Relaxed structures from a DFT study of the reaction Mg (adatom) + Al (top layer) → Mg (top layer) + Al (adatom) (incorporation of an adatom) on clean AlN(11-20)

They can include metastable forms and reference structures, such as a clean host or a free molecule. Learned potentials proposed many of the starting structures, and made any amorphous part.

A slab (Al40H16MgN40), relaxed in r2SCAN+rVV10 with the first 32 atoms held:
97
Lattice="10.7519 0 0 0 9.9456 0 0 0 22.5" pbc="T T F"
H 3.729 1.994 6
H 9.105 1.994 6
H 1.647 4.48 6
H 7.022 4.48 6
H 3.729 6.966 6
H 9.105 6.966 6
H 1.647 9.453 6
H 7.022 9.453 6
H 1.376 2.213 6.469
H 6.752 2.213 6.469
H 4 4.699 6.469
H 9.376 4.699 6.469
H 1.376 7.186 6.469
H 6.752 7.186 6.469
H 4 9.672 6.469
H 9.376 9.672 6.469
Al 0.896 0 7.3
Al 6.272 0 7.3
N 0.896 1.898 7.3
N 6.272 1.898 7.3
Al 4.48 2.486 7.3
Al 9.856 2.486 7.3
N 4.48 4.385 7.3
N 9.856 4.385 7.3
Al 0.896 4.973 7.3
Al 6.272 4.973 7.3
N 0.896 6.871 7.3
N 6.272 6.871 7.3
Al 4.48 7.459 7.3
Al 9.856 7.459 7.3
N 4.48 9.357 7.3
N 9.856 9.357 7.3
Al 3.56 0.022 8.845
Al 8.94 0.019 8.846
Al 1.814 2.508 8.846
Al 7.196 2.508 8.843
Al 3.556 4.994 8.843
Al 8.939 4.999 8.847
Al 1.812 7.482 8.849
Al 7.196 7.48 8.849
N 3.599 1.91 8.863
N 8.974 1.909 8.862
N 1.776 4.397 8.864
N 7.154 4.398 8.861
N 3.598 6.883 8.864
N 8.977 6.887 8.874
N 1.78 9.37 8.862
N 7.154 9.367 8.865
Al 0.887 0.014 10.397
Al 6.265 0.016 10.394
N 0.911 1.915 10.393
N 6.288 1.916 10.393
Al 4.492 2.501 10.392
Al 9.867 2.503 10.395
N 4.463 4.402 10.395
N 9.839 4.403 10.392
Al 0.881 4.992 10.397
Al 6.258 4.985 10.385
N 0.914 6.888 10.397
N 6.28 6.887 10.412
Al 4.482 7.479 10.394
Al 9.87 7.475 10.428
N 4.471 9.375 10.393
N 9.845 9.374 10.387
Al 3.576 0.004 11.99
N 3.588 1.899 11.957
N 8.961 1.898 11.954
Al 1.804 2.496 11.993
Al 7.19 2.493 11.987
N 1.781 4.392 11.962
N 7.165 4.394 11.951
Al 3.55 4.978 11.986
Al 8.958 4.988 11.999
N 3.586 6.873 11.966
N 8.966 6.881 11.987
Al 1.777 7.465 12.014
Al 7.203 7.464 11.975
N 1.807 9.359 11.956
N 7.168 9.355 11.97
Al 8.968 9.943 11.993
Al 0.758 0.109 13.315
Al 6.127 0.132 13.319
Al 4.62 2.594 13.317
Al 10.024 2.569 13.321
Al 6.097 5.026 13.295
Al 0.727 5.091 13.333
Al 4.612 7.562 13.322
N 0.921 1.878 13.488
N 6.266 1.9 13.481
N 9.857 4.335 13.474
N 4.457 4.364 13.485
N 0.884 6.856 13.499
Al 9.94 7.551 13.537
N 4.504 9.328 13.485
N 9.883 9.365 13.462
N 6.276 6.824 13.554
Mg 7.644 7.08 15.114

A slab (Al40H16MgN40), relaxed in r2SCAN+rVV10 with the first 32 atoms held:
97
Lattice="10.7519 0 0 0 9.9456 0 0 0 22.5" pbc="T T F"
H 3.729 1.994 6
H 9.105 1.994 6
H 1.647 4.48 6
H 7.022 4.48 6
H 3.729 6.966 6
H 9.105 6.966 6
H 1.647 9.453 6
H 7.022 9.453 6
H 1.376 2.213 6.469
H 6.752 2.213 6.469
H 4 4.699 6.469
H 9.376 4.699 6.469
H 1.376 7.186 6.469
H 6.752 7.186 6.469
H 4 9.672 6.469
H 9.376 9.672 6.469
Al 0.896 0 7.3
Al 6.272 0 7.3
N 0.896 1.898 7.3
N 6.272 1.898 7.3
Al 4.48 2.486 7.3
Al 9.856 2.486 7.3
N 4.48 4.385 7.3
N 9.856 4.385 7.3
Al 0.896 4.973 7.3
Al 6.272 4.973 7.3
N 0.896 6.871 7.3
N 6.272 6.871 7.3
Al 4.48 7.459 7.3
Al 9.856 7.459 7.3
N 4.48 9.357 7.3
N 9.856 9.357 7.3
Al 3.562 0.022 8.847
Al 8.932 0.021 8.843
Al 1.82 2.508 8.844
Al 7.188 2.513 8.847
Al 3.564 4.995 8.85
Al 8.932 4.993 8.849
Al 1.816 7.481 8.845
Al 7.188 7.478 8.847
N 3.6 1.91 8.864
N 8.974 1.912 8.861
N 1.778 4.396 8.864
N 7.15 4.401 8.874
N 3.596 6.884 8.862
N 8.974 6.881 8.865
N 1.777 9.37 8.863
N 7.153 9.369 8.861
Al 0.884 0.014 10.392
Al 6.261 0.017 10.395
N 0.913 1.915 10.395
N 6.289 1.917 10.392
Al 4.495 2.505 10.397
Al 9.87 2.499 10.385
N 4.463 4.402 10.397
N 9.848 4.4 10.411
Al 0.894 4.993 10.395
Al 6.258 4.989 10.428
N 0.905 6.889 10.393
N 6.283 6.888 10.387
Al 4.489 7.473 10.398
Al 9.863 7.476 10.395
N 4.465 9.374 10.393
N 9.84 9.375 10.393
Al 3.572 0.01 11.993
Al 8.938 0.007 11.987
N 3.595 1.906 11.963
N 8.962 1.907 11.952
Al 1.825 2.492 11.987
Al 7.17 2.501 12
N 1.79 4.387 11.966
N 7.161 4.394 11.988
Al 3.599 4.979 12.014
Al 8.925 4.978 11.976
N 3.569 6.873 11.956
N 8.96 6.869 11.97
Al 1.8 7.463 11.991
Al 7.16 7.457 11.994
N 1.788 9.359 11.957
N 7.167 9.357 11.954
Al 0.756 0.107 13.318
Al 6.104 0.083 13.321
Al 10.03 2.54 13.298
Al 4.649 2.605 13.334
Al 0.764 5.077 13.323
Al 4.618 7.568 13.315
Al 10 7.591 13.319
N 6.271 1.849 13.473
N 0.918 1.877 13.485
N 4.492 4.37 13.498
Al 6.188 5.064 13.534
N 0.872 6.842 13.484
N 6.246 6.879 13.463
N 4.455 9.337 13.488
N 9.862 9.359 13.481
N 9.852 4.339 13.553
Mg 8.487 4.597 15.114

A slab (Al40H16MgN40), relaxed in r2SCAN+rVV10 with the first 32 atoms held:
97
Lattice="10.7519 0 0 0 9.9456 0 0 0 22.5" pbc="T T F"
H 3.729 1.994 6
H 9.105 1.994 6
H 1.647 4.48 6
H 7.022 4.48 6
H 3.729 6.966 6
H 9.105 6.966 6
H 1.647 9.453 6
H 7.022 9.453 6
H 1.376 2.213 6.469
H 6.752 2.213 6.469
H 4 4.699 6.469
H 9.376 4.699 6.469
H 1.376 7.186 6.469
H 6.752 7.186 6.469
H 4 9.672 6.469
H 9.376 9.672 6.469
Al 0.896 0 7.3
Al 6.272 0 7.3
N 0.896 1.898 7.3
N 6.272 1.898 7.3
Al 4.48 2.486 7.3
Al 9.856 2.486 7.3
N 4.48 4.385 7.3
N 9.856 4.385 7.3
Al 0.896 4.973 7.3
Al 6.272 4.973 7.3
N 0.896 6.871 7.3
N 6.272 6.871 7.3
Al 4.48 7.459 7.3
Al 9.856 7.459 7.3
N 4.48 9.357 7.3
N 9.856 9.357 7.3
Al 3.556 0.021 8.844
Al 8.939 0.027 8.848
Al 1.812 2.509 8.85
Al 7.196 2.507 8.849
Al 3.559 4.995 8.845
Al 8.94 4.992 8.847
Al 1.814 7.481 8.847
Al 7.195 7.48 8.843
N 3.598 1.91 8.864
N 8.977 1.914 8.874
N 1.78 4.397 8.862
N 7.154 4.395 8.865
N 3.599 6.883 8.862
N 8.975 6.882 8.861
N 1.776 9.37 8.864
N 7.154 9.371 8.861
Al 0.881 0.019 10.397
Al 6.258 0.012 10.385
N 0.913 1.916 10.398
N 6.279 1.914 10.411
Al 4.482 2.506 10.395
Al 9.87 2.503 10.428
N 4.471 4.402 10.393
N 9.845 4.401 10.387
Al 0.887 4.986 10.398
Al 6.265 4.989 10.395
N 0.911 6.888 10.393
N 6.288 6.889 10.393
Al 4.492 7.473 10.392
Al 9.867 7.476 10.395
N 4.463 9.375 10.395
N 9.839 9.376 10.392
Al 3.551 0.005 11.987
Al 8.958 0.014 12
N 3.586 1.9 11.967
N 8.966 1.908 11.988
Al 1.777 2.493 12.014
Al 7.203 2.491 11.976
N 1.808 4.387 11.956
N 7.168 4.382 11.97
Al 3.576 4.977 11.991
Al 8.968 4.97 11.994
N 3.588 6.872 11.956
N 8.961 6.871 11.954
Al 1.804 7.469 11.993
Al 7.19 7.466 11.987
N 1.781 9.365 11.962
N 7.165 9.366 11.951
Al 0.727 0.118 13.334
Al 6.098 0.053 13.298
Al 4.612 2.59 13.323
Al 0.758 5.082 13.316
Al 6.128 5.105 13.32
Al 10.024 7.542 13.321
Al 4.62 7.566 13.317
N 0.884 1.883 13.498
Al 9.941 2.578 13.534
N 4.505 4.356 13.484
N 9.883 4.392 13.463
N 0.921 6.851 13.488
N 6.266 6.873 13.48
N 4.457 9.336 13.484
N 9.857 9.308 13.473
N 6.276 1.851 13.553
Mg 7.641 2.109 15.115

A slab (Al40H16MgN40), relaxed in r2SCAN+rVV10 with the first 32 atoms held:
97
Lattice="10.7519 0 0 0 9.9456 0 0 0 22.5" pbc="T T F"
H 3.729 1.994 6
H 9.105 1.994 6
H 1.647 4.48 6
H 7.022 4.48 6
H 3.729 6.966 6
H 9.105 6.966 6
H 1.647 9.453 6
H 7.022 9.453 6
H 1.376 2.213 6.469
H 6.752 2.213 6.469
H 4 4.699 6.469
H 9.376 4.699 6.469
H 1.376 7.186 6.469
H 6.752 7.186 6.469
H 4 9.672 6.469
H 9.376 9.672 6.469
Al 0.896 0 7.3
Al 6.272 0 7.3
N 0.896 1.898 7.3
N 6.272 1.898 7.3
Al 4.48 2.486 7.3
Al 9.856 2.486 7.3
N 4.48 4.385 7.3
N 9.856 4.385 7.3
Al 0.896 4.973 7.3
Al 6.272 4.973 7.3
N 0.896 6.871 7.3
N 6.272 6.871 7.3
Al 4.48 7.459 7.3
Al 9.856 7.459 7.3
N 4.48 9.357 7.3
N 9.856 9.357 7.3
Al 3.56 0.02 8.841
Al 8.933 0.02 8.844
Al 1.815 2.512 8.842
Al 7.191 2.515 8.844
Al 8.931 4.994 8.847
Al 1.816 7.48 8.847
N 3.597 1.912 8.857
N 8.973 1.911 8.862
N 1.782 4.401 8.872
N 7.144 4.402 8.863
Al 3.565 4.995 8.854
N 3.601 6.881 8.873
N 8.974 6.882 8.864
Al 7.189 7.475 8.855
N 1.779 9.369 8.861
N 7.153 9.364 8.858
Al 0.881 0.015 10.388
Al 6.264 0.008 10.39
N 0.91 1.918 10.388
N 6.283 1.905 10.385
Al 4.502 2.502 10.373
Al 9.867 2.509 10.389
N 4.468 4.401 10.43
N 9.85 4.406 10.39
Al 0.879 5 10.404
Al 6.281 4.992 10.434
N 0.913 6.894 10.398
N 6.285 6.892 10.409
Al 4.497 7.469 10.407
Al 9.859 7.473 10.4
N 4.462 9.368 10.39
N 9.843 9.373 10.388
N 3.578 1.913 11.92
N 7.181 4.362 11.925
N 7.172 9.371 11.946
Al 3.561 0.017 11.967
Al 8.947 0.008 11.983
N 8.98 1.897 11.954
Al 1.795 2.504 11.977
Al 7.203 2.508 11.969
N 1.778 4.406 11.986
Al 3.565 4.984 11.985
Al 8.926 4.973 11.986
N 3.595 6.872 12.005
N 8.953 6.877 11.965
Al 1.798 7.467 12.001
Al 7.161 7.456 12.039
N 1.788 9.365 11.954
Al 0.74 0.113 13.315
Al 6.146 0.096 13.324
Al 4.641 2.489 13.285
Al 10.015 2.598 13.318
Al 4.666 7.644 13.328
Al 9.987 7.588 13.32
Al 0.713 5.09 13.402
N 0.913 1.887 13.485
N 6.302 1.887 13.485
N 9.823 4.361 13.497
N 0.871 6.875 13.481
N 4.459 9.421 13.48
N 9.851 9.358 13.486
Mg 6.274 5.006 13.614
N 6.278 6.97 13.573
N 4.302 4.256 13.662
Al 2.984 4.467 14.872

A slab (Al40H16MgN40), relaxed in r2SCAN+rVV10 with the first 32 atoms held:
97
Lattice="10.7519 0 0 0 9.9456 0 0 0 22.5" pbc="T T F"
H 3.729 1.994 6
H 9.105 1.994 6
H 1.647 4.48 6
H 7.022 4.48 6
H 3.729 6.966 6
H 9.105 6.966 6
H 1.647 9.453 6
H 7.022 9.453 6
H 1.376 2.213 6.469
H 6.752 2.213 6.469
H 4 4.699 6.469
H 9.376 4.699 6.469
H 1.376 7.186 6.469
H 6.752 7.186 6.469
H 4 9.672 6.469
H 9.376 9.672 6.469
Al 0.896 0 7.3
Al 6.272 0 7.3
N 0.896 1.898 7.3
N 6.272 1.898 7.3
Al 4.48 2.486 7.3
Al 9.856 2.486 7.3
N 4.48 4.385 7.3
N 9.856 4.385 7.3
Al 0.896 4.973 7.3
Al 6.272 4.973 7.3
N 0.896 6.871 7.3
N 6.272 6.871 7.3
Al 4.48 7.459 7.3
Al 9.856 7.459 7.3
N 4.48 9.357 7.3
N 9.856 9.357 7.3
Al 3.56 0.024 8.845
Al 8.936 0.023 8.845
Al 1.816 2.51 8.844
Al 7.19 2.518 8.843
Al 8.934 4.993 8.847
Al 1.82 7.48 8.845
Al 7.193 7.475 8.849
N 3.598 1.911 8.862
N 8.971 1.911 8.863
N 1.784 4.397 8.856
N 7.147 4.406 8.859
Al 3.568 4.989 8.856
N 3.603 6.881 8.867
N 8.978 6.885 8.874
N 1.78 9.368 8.862
N 7.154 9.362 8.864
Al 0.888 0.015 10.394
Al 6.259 0.02 10.384
N 0.908 1.912 10.389
N 6.282 1.908 10.383
Al 4.489 2.505 10.397
Al 9.868 2.507 10.39
N 4.465 4.401 10.412
N 9.86 4.406 10.381
Al 0.894 4.991 10.385
Al 6.268 4.976 10.424
N 0.924 6.892 10.399
N 6.284 6.891 10.422
Al 4.49 7.473 10.398
Al 9.881 7.479 10.405
N 4.466 9.369 10.394
N 9.843 9.376 10.394
N 3.577 1.886 11.948
N 1.779 4.394 11.941
N 7.214 4.386 11.9
Al 3.567 0.001 11.988
Al 8.952 0.01 11.991
N 8.961 1.899 11.96
Al 1.805 2.502 11.984
Al 7.184 2.529 11.962
Al 3.575 4.965 12.04
Al 8.953 4.971 11.974
N 3.621 6.874 11.981
N 8.974 6.884 11.987
Al 1.819 7.457 12.005
Al 7.202 7.47 11.96
N 1.793 9.353 11.965
N 7.161 9.369 11.97
Al 0.746 0.119 13.314
Al 6.095 0.182 13.288
Al 4.558 2.629 13.337
Al 10.014 2.601 13.311
Al 0.759 5.074 13.326
Al 4.636 7.559 13.343
Al 10.032 7.559 13.39
N 0.898 1.885 13.477
N 6.239 1.953 13.469
N 9.858 4.371 13.489
N 0.923 6.844 13.498
N 4.498 9.33 13.483
N 9.865 9.344 13.478
N 4.318 4.363 13.587
Mg 6.214 4.847 13.573
N 6.355 6.95 13.647
Al 7.62 7.209 14.901

A slab (Al40H16MgN40), relaxed in r2SCAN+rVV10 with the first 32 atoms held:
97
Lattice="10.7519 0 0 0 9.9456 0 0 0 22.5" pbc="T T F"
H 3.729 1.994 6
H 9.105 1.994 6
H 1.647 4.48 6
H 7.022 4.48 6
H 3.729 6.966 6
H 9.105 6.966 6
H 1.647 9.453 6
H 7.022 9.453 6
H 1.376 2.213 6.469
H 6.752 2.213 6.469
H 4 4.699 6.469
H 9.376 4.699 6.469
H 1.376 7.186 6.469
H 6.752 7.186 6.469
H 4 9.672 6.469
H 9.376 9.672 6.469
Al 0.896 0 7.3
Al 6.272 0 7.3
N 0.896 1.898 7.3
N 6.272 1.898 7.3
Al 4.48 2.486 7.3
Al 9.856 2.486 7.3
N 4.48 4.385 7.3
N 9.856 4.385 7.3
Al 0.896 4.973 7.3
Al 6.272 4.973 7.3
N 0.896 6.871 7.3
N 6.272 6.871 7.3
Al 4.48 7.459 7.3
Al 9.856 7.459 7.3
N 4.48 9.357 7.3
N 9.856 9.357 7.3
Al 3.559 0.023 8.841
Al 8.931 0.022 8.843
Al 1.815 2.511 8.846
Al 7.189 2.52 8.848
Al 8.931 4.991 8.848
Al 1.817 7.481 8.844
N 3.598 1.908 8.867
N 8.971 1.91 8.864
N 1.784 4.398 8.859
N 7.146 4.404 8.865
Al 3.568 4.993 8.853
N 3.6 6.885 8.862
N 8.975 6.882 8.862
Al 7.19 7.47 8.853
N 1.778 9.372 8.872
N 7.15 9.363 8.858
Al 0.868 0.023 10.398
Al 6.268 0.029 10.381
N 0.909 1.917 10.395
N 6.279 1.915 10.389
Al 4.495 2.516 10.393
Al 9.861 2.507 10.397
N 4.464 4.406 10.407
N 9.857 4.402 10.384
Al 0.89 4.99 10.388
Al 6.277 4.972 10.447
N 0.912 6.894 10.39
N 6.291 6.883 10.409
Al 4.504 7.457 10.387
Al 9.864 7.472 10.393
N 4.471 9.366 10.407
N 9.835 9.374 10.394
Al 3.537 0.032 11.914
N 7.2 4.36 11.942
N 3.585 6.884 11.949
N 7.156 9.369 11.928
Al 8.941 0.008 11.992
N 3.586 1.9 11.966
N 8.959 1.896 11.969
Al 1.802 2.51 11.992
Al 7.172 2.497 12.002
N 1.787 4.401 11.95
Al 3.589 4.97 12.032
Al 8.938 4.968 11.98
N 8.972 6.872 11.957
Al 1.797 7.459 11.985
Al 7.19 7.465 12.008
N 1.781 9.365 11.979
Al 6.15 0.017 13.341
Al 10.005 2.612 13.316
Al 4.636 2.667 13.319
Al 0.751 5.083 13.324
Al 4.658 7.46 13.301
Al 10.005 7.563 13.324
Al 0.715 0.109 13.379
N 6.217 1.801 13.479
N 0.885 1.889 13.472
N 9.857 4.38 13.494
N 0.905 6.86 13.492
N 9.83 9.331 13.49
N 4.399 4.398 13.563
Mg 6.274 5.077 13.621
N 6.344 7.085 13.587
N 4.381 9.314 13.572
Al 3.105 9.574 14.853

A slab (Al40H16MgN40), relaxed in r2SCAN+rVV10 with the first 32 atoms held:
97
Lattice="10.7519 0 0 0 9.9456 0 0 0 22.5" pbc="T T F"
H 3.729 1.994 6
H 9.105 1.994 6
H 1.647 4.48 6
H 7.022 4.48 6
H 3.729 6.966 6
H 9.105 6.966 6
H 1.647 9.453 6
H 7.022 9.453 6
H 1.376 2.213 6.469
H 6.752 2.213 6.469
H 4 4.699 6.469
H 9.376 4.699 6.469
H 1.376 7.186 6.469
H 6.752 7.186 6.469
H 4 9.672 6.469
H 9.376 9.672 6.469
Al 0.896 0 7.3
Al 6.272 0 7.3
N 0.896 1.898 7.3
N 6.272 1.898 7.3
Al 4.48 2.486 7.3
Al 9.856 2.486 7.3
N 4.48 4.385 7.3
N 9.856 4.385 7.3
Al 0.896 4.973 7.3
Al 6.272 4.973 7.3
N 0.896 6.871 7.3
N 6.272 6.871 7.3
Al 4.48 7.459 7.3
Al 9.856 7.459 7.3
N 4.48 9.357 7.3
N 9.856 9.357 7.3
Al 3.56 0.018 8.844
Al 8.933 0.023 8.841
Al 1.82 2.511 8.845
Al 7.193 2.52 8.842
Al 8.936 4.993 8.849
Al 1.819 7.479 8.844
Al 7.189 7.474 8.848
N 3.602 1.908 8.864
N 8.975 1.914 8.876
N 1.786 4.397 8.86
N 7.15 4.401 8.869
Al 3.569 4.995 8.857
N 3.602 6.884 8.867
N 8.973 6.883 8.863
N 1.779 9.369 8.858
N 7.151 9.367 8.853
Al 0.884 0.02 10.384
Al 6.249 0.021 10.37
N 0.922 1.919 10.4
N 6.275 1.916 10.399
Al 4.485 2.521 10.393
Al 9.884 2.514 10.406
N 4.47 4.407 10.411
N 9.861 4.405 10.388
Al 0.903 4.988 10.397
Al 6.274 4.977 10.442
N 0.914 6.887 10.39
N 6.287 6.88 10.402
Al 4.492 7.459 10.408
Al 9.87 7.471 10.391
N 4.46 9.365 10.396
N 9.847 9.375 10.381
Al 7.202 2.509 11.928
N 1.77 9.359 11.944
N 7.189 9.39 11.881
Al 3.541 0.024 11.972
Al 8.959 0.011 11.967
N 3.61 1.904 11.955
N 8.973 1.908 11.988
Al 1.817 2.503 12.009
N 1.803 4.394 11.966
N 7.196 4.368 11.964
Al 8.95 4.969 11.985
N 3.586 6.853 11.978
N 8.96 6.876 11.957
Al 1.805 7.461 11.986
Al 7.186 7.495 11.967
Al 3.611 4.942 12.061
Al 0.737 0.107 13.317
Al 0.762 5.098 13.322
Al 4.544 7.618 13.345
Al 10.006 7.569 13.316
Al 6.119 9.702 13.339
Al 4.626 2.555 13.356
Al 10.024 2.601 13.403
N 0.912 1.871 13.491
N 9.877 4.388 13.483
N 0.898 6.871 13.488
N 9.838 9.343 13.482
N 4.357 9.398 13.505
N 6.318 1.708 13.581
N 4.466 4.299 13.566
Mg 6.225 5.219 13.579
N 6.287 7.255 13.562
Al 7.649 1.961 14.793
